Relaxed structures: RbGeBr2I

In RbGeBr2I, one I atom in 6 was replaced by Se or Te. All runs used one cell of 30 atoms, in which the atoms and the lattice relaxed.

RbGeBr2I (P21/m), relaxed in PBEsol:
{"group": "P2_1/m", "cell": {"a": 6.246, "b": 7.501, "c": 7.97, "beta": 107.6}, "sites": [["Br", "4f", 0.3139, 0.0059, 0.7011], ["Ge", "2e", 0.4507, 0.75, 0.9128], ["I", "2e", 0.1396, 0.25, 0.1383], ["Rb", "2e", 0.1977, 0.75, 0.3221]]}

Te substituting for I in RbGeBr2I (P21/m), 1 in 6, relaxed in PBEsol (doubtful: the cells may differ in a second way, such as a distortion that only some of them made, so their differences needn't come from the stated change):
30
Lattice="5.6461 7.3256 0.7624 1.4705 -7.7256 -8.9224 -4.4531 7.1525 -8.9381" pbc="T T T"
Ge 0.863 5.415 -15.974
Rb -2.18 1.665 -15.005
Br 0.711 -0.312 -14.435
Br 0.733 3.425 -14.44
Br 0.633 7.058 -14.165
Br -2.322 3.089 -11.773
Rb 0.463 -2.519 -11.499
Br 3.364 6.785 -11.43
Br 3.226 2.942 -11.327
Rb 0.474 4.969 -11.234
Ge 2.99 0.9 -9.876
Ge 3.308 8.383 -9.565
Te 0.237 1.015 -9.381
I 0.217 8.466 -9.326
I 5.927 0.936 -9.109
I -3.358 5.692 -8.082
I 2.478 -1.799 -7.824
Ge -0.385 -1.424 -7.591
I 2.405 5.631 -7.52
Ge -0.505 5.763 -7.307
Rb 2.265 1.959 -5.795
Br -0.67 3.787 -5.756
Br -0.61 0.048 -5.627
Rb 2.151 9.228 -5.616
Br 5.118 3.718 -5.286
Br 2.049 -0.296 -2.936
Br 1.86 7.034 -2.785
Br 1.901 3.324 -2.538
Rb 4.819 5.119 -2.183
Ge 1.792 1.286 -1.084
